Relaxed point defects in Ba3Sr9Bi4Br12 (R-3m)

Each is one defect in a periodic cell, named by the atoms that it adds and removes. Nearby atoms may have rearranged, and its site needn't be the most stable one. Unless it was free, the lattice is the bulk crystal's, which may come from another functional.

One interstitial H atom (Ba9Bi12Br36HSr27, charge +1), relaxed in r2SCAN:
85
Lattice="-13.9213 -8.0375 0 -13.9213 8.0375 0 -4.6404 -2.6792 -15.1812" pbc="T T T"
H -18.558 -5.362 -14.838
Br -16.301 -9.409 -13.162
Br -23.202 -5.288 -13.159
Br -13.921 -5.288 -13.167
Br -20.94 -1.379 -13.164
Br -16.18 -1.378 -13.167
Br -6.897 -1.376 -13.159
Br -25.474 -1.369 -13.15
Br -11.646 -1.366 -13.145
Bi -23.201 2.675 -13.121
Br -18.563 2.734 -13.148
Bi -13.923 2.681 -13.121
Bi -18.561 -5.36 -12.98
Sr -18.56 -8.203 -11.282
Sr -25.555 -3.998 -11.265
Sr -11.568 -4.001 -11.268
Sr -21.023 -3.937 -11.284
Sr -16.098 -3.937 -11.29
Sr -23.234 0.015 -11.265
Sr -13.889 0.019 -11.268
Sr -20.88 3.98 -11.265
Sr -16.243 3.982 -11.265
Br -20.81 -6.657 -9.542
Br -16.311 -6.657 -9.544
Br -18.56 -2.763 -9.545
Br -11.622 -6.688 -9.435
Br -27.863 -2.664 -9.433
Bi -23.245 -2.656 -9.41
Bi -13.877 -2.656 -9.415
Br -9.261 -2.667 -9.436
Br -20.879 1.313 -9.433
Br -16.242 1.314 -9.435
Br -11.58 1.35 -9.436
Bi -18.561 5.308 -9.409
Sr -23.203 -5.348 -7.584
Sr -13.922 -5.346 -7.585
Sr -25.546 -1.324 -7.572
Sr -20.891 -1.349 -7.584
Sr -16.229 -1.349 -7.586
Sr -11.579 -1.328 -7.573
Sr -6.95 -1.347 -7.584
Sr -2.332 -1.345 -7.583
Sr -18.559 2.649 -7.574
Bi -13.941 -8.021 -5.747
Br -20.881 -4.021 -5.748
Br -16.24 -4.02 -5.747
Br -11.606 -4.013 -5.736
Br -23.205 -0.005 -5.74
Bi -18.556 -0.028 -5.749
Br -13.918 -0.009 -5.736
Bi -9.265 0.008 -5.749
Br -4.641 0.002 -5.749
Br -20.876 4.015 -5.741
Br -16.247 4.017 -5.739
Br -11.6 4.023 -5.741
Sr -16.245 -6.697 -3.897
Sr -11.608 -6.698 -3.903
Sr -18.562 -2.686 -3.899
Sr -9.273 -2.677 -3.906
Sr -20.877 1.327 -3.908
Sr -16.245 1.331 -3.904
Sr -11.593 1.344 -3.906
Sr -6.964 1.337 -3.898
Sr -13.928 5.367 -3.908
Bi -18.566 -5.363 -2.051
Bi -23.197 2.676 -2.061
Bi -13.921 2.684 -2.063
Br -13.924 -5.399 -1.983
Br -25.581 -1.3 -2.037
Br -20.827 -1.319 -2.036
Br -16.277 -1.325 -1.984
Br -11.563 -1.319 -1.994
Br -7.018 -1.315 -2.031
Br -2.273 -1.306 -2.034
Br -18.555 2.606 -2.038
Br -9.287 2.617 -2.033
Ba -16.297 -4.053 -0.005
Ba -11.546 -4.049 -0.019
Ba -23.183 -0.016 -0.013
Ba -4.662 -0.02 -0.006
Ba -13.919 0.061 -0.022
Ba -20.855 4.003 -0.013
Ba -16.246 4.04 -0.01
Ba -11.6 4.047 -0.01
Ba -6.987 4.008 -0.006

One interstitial H atom (Ba9Bi12Br36HSr27, charge -1), loosely relaxed in r2SCAN:
85
Lattice="-13.9213 -8.0375 0 -13.9213 8.0375 0 -4.6404 -2.6792 -15.1812" pbc="T T T"
Ba -16.024 -6.825 -15.034
Ba -11.823 -6.826 -15.031
Ba -27.843 -2.43 -15.033
H -13.922 -8.035 -14.227
Br -16.616 -9.593 -13.169
Br -13.919 -4.932 -13.16
Br -25.152 -1.551 -13.16
Br -23.154 -5.352 -13.144
Bi -18.516 -5.382 -13.134
Bi -9.323 -5.383 -13.131
Br -20.866 -1.379 -13.141
Br -6.975 -1.382 -13.142
Br -16.212 -1.302 -13.144
Br -11.627 -1.306 -13.141
Br -18.606 2.688 -13.142
Bi -13.919 2.73 -13.134
Sr -18.614 -8.051 -11.273
Sr -25.483 -4.059 -11.275
Sr -20.865 -4.03 -11.314
Sr -16.256 -3.964 -11.274
Sr -11.584 -3.965 -11.269
Sr -6.977 -4.028 -11.307
Sr -23.147 -0.012 -11.269
Sr -13.922 0.021 -11.315
Sr -16.279 3.979 -11.274
Br -20.893 -6.698 -9.432
Br -16.247 -6.697 -9.447
Br -11.605 -6.7 -9.448
Br -27.845 -2.685 -9.448
Bi -23.173 -2.697 -9.431
Br -18.561 -2.667 -9.433
Br -9.277 -2.658 -9.433
Bi -4.664 -2.693 -9.429
Bi -13.922 -2.645 -9.431
Br -20.861 1.332 -9.433
Br -16.248 1.329 -9.432
Br -11.59 1.334 -9.433
Sr -23.192 -5.347 -7.578
Sr -13.923 -5.35 -7.61
Sr -20.878 -1.354 -7.577
Sr -25.516 -1.346 -7.611
Sr -16.227 -1.337 -7.578
Sr -11.611 -1.329 -7.577
Sr -6.959 -1.347 -7.576
Sr -2.332 -1.346 -7.612
Sr -18.567 2.684 -7.576
Bi -13.936 -8.047 -5.781
Br -11.653 -3.987 -5.796
Br -6.917 -3.994 -5.78
Br -23.201 -0.062 -5.796
Bi -18.546 -0.009 -5.754
Bi -9.28 0.018 -5.754
Br -20.875 -4.021 -5.725
Br -16.237 -4.019 -5.741
Br -13.919 0.007 -5.725
Br -4.643 -0.005 -5.74
Br -16.247 4.019 -5.74
Br -11.599 4.022 -5.741
Sr -16.223 -6.703 -3.888
Sr -11.62 -6.71 -3.925
Sr -18.56 -2.665 -3.874
Sr -9.287 -2.661 -3.909
Sr -20.869 1.324 -3.909
Sr -16.26 1.342 -3.872
Sr -11.588 1.333 -3.873
Sr -6.968 1.322 -3.872
Sr -13.917 5.376 -3.888
Bi -9.287 -5.363 -2.272
Br -13.899 -5.463 -2.033
Bi -18.556 -5.362 -2.048
Br -25.602 -1.269 -2.034
Br -20.8 -1.271 -2.021
Br -16.269 -1.323 -2.025
Br -11.501 -1.304 -2.021
Br -7.062 -1.31 -2.021
Br -2.292 -1.324 -2.033
Br -18.587 2.576 -2.022
Br -9.28 2.647 -2.025
Bi -13.921 2.685 -2.047
Ba -16.165 -4.07 -0.021
Ba -20.874 -3.936 -0.018
Ba -13.846 -0.033 -0.019
Ba -4.714 -0.042 -0.018
Ba -16.315 3.975 -0.018
Ba -11.606 4.111 -0.02

One interstitial H atom (Ba21Bi28Br84HSr63, atomic moments summing to 0.5 μB), loosely relaxed in r2SCAN:
197
Lattice="-4.6404 -13.3958 15.1812 -13.9213 -2.6792 -15.1812 9.2809 -10.7166 -15.1812" pbc="T T T"
Bi -4.634 -13.386 -24.609
Sr -4.639 -16.077 -22.78
Sr -6.949 -12.053 -22.778
Sr -2.316 -12.051 -22.768
Bi -4.641 -18.753 -20.93
Br -6.955 -14.729 -20.928
Br -2.323 -14.733 -20.926
Bi -9.266 -10.722 -20.949
Br -4.637 -10.716 -20.921
Bi 0.004 -10.714 -20.926
Sr -6.957 -17.412 -19.087
Sr -2.322 -17.418 -19.087
Sr -9.279 -13.39 -19.078
Sr 0.004 -13.392 -19.083
Sr -6.963 -9.377 -19.077
Sr -2.316 -9.377 -19.08
Br -6.913 -20.06 -17.216
Bi -9.283 -16.069 -17.244
Br -4.636 -16.134 -17.215
Bi 0.005 -16.074 -17.244
Br -7.01 -12.025 -17.213
Br -2.266 -12.028 -17.214
Br 2.276 -12.027 -17.212
Br -9.303 -8.116 -17.205
Bi -4.643 -8.035 -17.241
Ba -6.961 -22.766 -15.185
Ba -9.281 -18.744 -15.184
Ba -6.956 -14.736 -15.185
Ba -2.313 -14.738 -15.184
Ba 2.342 -14.74 -15.189
Ba -4.636 -10.717 -15.184
Ba 4.657 -10.729 -15.186
Ba -6.985 -6.704 -15.188
Ba -2.324 -6.696 -15.182
Ba -11.672 -6.736 -15.122
Br -7.006 -25.466 -13.152
Br -4.642 -21.371 -13.154
Br -11.652 -17.431 -13.156
Br -6.908 -17.442 -13.154
Br -2.371 -17.443 -13.153
Br 2.359 -17.442 -13.153
Br -9.273 -13.345 -13.154
Br 0.011 -13.341 -13.158
Br -11.432 -9.472 -13.152
Br -6.998 -9.406 -13.15
Br -2.263 -9.408 -13.156
Br 2.279 -9.409 -13.156
Br 7.009 -9.393 -13.152
Br -4.652 -5.303 -13.158
Br -13.92 -5.161 -13.151
Bi -9.28 -21.423 -13.123
Bi -4.633 -13.398 -13.124
Bi 4.659 -13.402 -13.132
Bi -9.297 -5.368 -13.131
Sr -9.279 -24.108 -11.284
Sr -11.604 -20.082 -11.286
Sr -6.956 -20.088 -11.282
Sr -2.326 -20.09 -11.282
Sr -4.64 -16.079 -11.282
Sr 4.622 -16.076 -11.28
Sr -11.59 -12.067 -11.284
Sr -6.96 -12.058 -11.287
Sr -2.31 -12.057 -11.288
Sr 2.327 -12.059 -11.29
Sr 6.963 -12.035 -11.28
Sr -9.266 -8.045 -11.28
Sr 0.005 -8.042 -11.287
Sr -11.595 -3.999 -11.282
Sr -6.969 -4.021 -11.292
Br -11.604 -22.767 -9.444
Br -6.957 -22.77 -9.439
Br -2.325 -22.773 -9.44
Bi -4.641 -18.753 -9.431
Br -9.281 -18.747 -9.439
Br -0.003 -18.749 -9.44
Br -11.594 -14.742 -9.44
Br -6.963 -14.738 -9.44
Br -2.316 -14.735 -9.44
Br 2.308 -14.734 -9.438
Br 6.966 -14.735 -9.445
Br -13.924 -10.708 -9.445
Bi -9.279 -10.725 -9.43
Br -4.638 -10.716 -9.446
Bi 0.006 -10.719 -9.441
Br 4.641 -10.703 -9.444
Br -11.604 -6.699 -9.444
Br -6.952 -6.702 -9.444
Br -2.322 -6.701 -9.442
Br 2.325 -6.695 -9.442
Br -9.276 -2.666 -9.44
Sr -4.64 -21.431 -7.589
Sr -11.603 -17.414 -7.591
Sr -6.961 -17.413 -7.589
Sr -2.321 -17.412 -7.589
Sr 2.314 -17.412 -7.587
Sr -9.28 -13.399 -7.588
Sr -0.002 -13.392 -7.589
Sr -11.606 -9.374 -7.599
Sr -6.967 -9.387 -7.598
Sr -2.316 -9.382 -7.601
Sr 2.317 -9.377 -7.6
Sr -4.641 -5.352 -7.6
Bi -4.655 -8.047 -5.769
Br 0.002 -24.116 -5.739
Br -11.609 -20.091 -5.74
Br -6.958 -20.09 -5.74
Br -2.324 -20.089 -5.74
Br 2.318 -20.089 -5.74
Br -13.927 -16.081 -5.742
Bi -9.283 -16.076 -5.746
Br -4.641 -16.077 -5.739
Bi -0.003 -16.071 -5.745
Br 4.639 -16.075 -5.744
Br -16.25 -12.051 -5.746
Br -11.599 -12.054 -5.746
Br -6.964 -12.056 -5.739
Br -2.318 -12.05 -5.74
Br 2.315 -12.046 -5.74
Br -9.282 -8.043 -5.746
Br -0.001 -8.045 -5.734
Br -6.951 -4.017 -5.741
Br -2.329 -4.013 -5.734
Br 2.324 -4.013 -5.731
Sr -2.323 -22.773 -3.898
Sr 2.321 -22.77 -3.894
Sr -9.283 -18.748 -3.898
Sr -0.001 -18.748 -3.898
Sr -16.247 -14.734 -3.898
Sr -11.602 -14.738 -3.902
Sr -6.965 -14.736 -3.898
Sr -2.318 -14.735 -3.897
Sr 2.315 -14.731 -3.901
Sr -13.925 -10.712 -3.906
Sr -4.642 -10.713 -3.895
Sr -6.959 -6.7 -3.898
Sr -2.388 -6.736 -3.917
Sr 2.386 -6.738 -3.917
Sr -0.005 -2.599 -3.916
Bi 0 -5.358 -2.229
Bi -0.001 -21.434 -2.058
Bi -13.925 -13.398 -2.063
Bi -4.639 -13.392 -2.057
Br -4.64 -21.491 -2.028
Br 4.639 -21.488 -2.031
Br -16.325 -17.39 -2.024
Br -11.559 -17.388 -2.033
Br -7.013 -17.383 -2.028
Br -2.271 -17.385 -2.029
Br 2.269 -17.378 -2.031
Br -9.286 -13.455 -2.031
Br -0.001 -13.445 -2.031
Br -11.657 -9.35 -2.034
Br -6.914 -9.348 -2.033
Br -2.38 -9.317 -2.022
Br 2.378 -9.316 -2.021
Br -4.618 -5.437 -2.025
Br -2.24 -1.315 -2.019
Ba -2.319 -20.093 0
Ba 2.32 -20.086 -0.002
Ba -13.941 -16.09 -0.008
Ba -4.64 -16.07 0
Ba -11.608 -12.059 -0.003
Ba -6.966 -12.057 -0.002
Ba -2.317 -12.031 -0.006
Ba 2.315 -12.033 -0.005
Ba -9.286 -8.038 -0.004
Ba -0.002 -7.946 0.061
H -0.007 -5.357 0.132
Ba -2.241 -4.064 0.059
Br 0 -18.687 2.027
Br -11.561 -14.771 2.022
Br -7.017 -14.767 2.027
Br -2.269 -14.751 2.023
Br -4.649 -10.664 2.03
Bi -0.004 -10.694 2.049
Br -2.49 -6.793 2.032
Bi -4.641 -18.752 2.06
Bi -9.288 -10.718 2.058
Sr -6.97 -17.415 3.894
Sr -2.318 -17.404 3.894
Sr -9.289 -13.401 3.893
Sr 0 -13.385 3.891
Sr -6.964 -9.373 3.895
Sr -2.337 -9.384 3.903
Bi -9.289 -16.076 5.738
Br -4.645 -16.07 5.74
Bi -0.001 -16.066 5.741
Br -6.963 -12.056 5.736
Br -2.331 -12.061 5.74
Bi -4.652 -8.034 5.753
Sr 0 -18.744 7.583
Sr -11.599 -14.733 7.591
Sr -6.971 -14.734 7.58
Sr -2.319 -14.738 7.584
Sr -4.648 -10.705 7.585
Sr -2.319 -6.692 7.582
Bi -4.645 -13.377 9.414
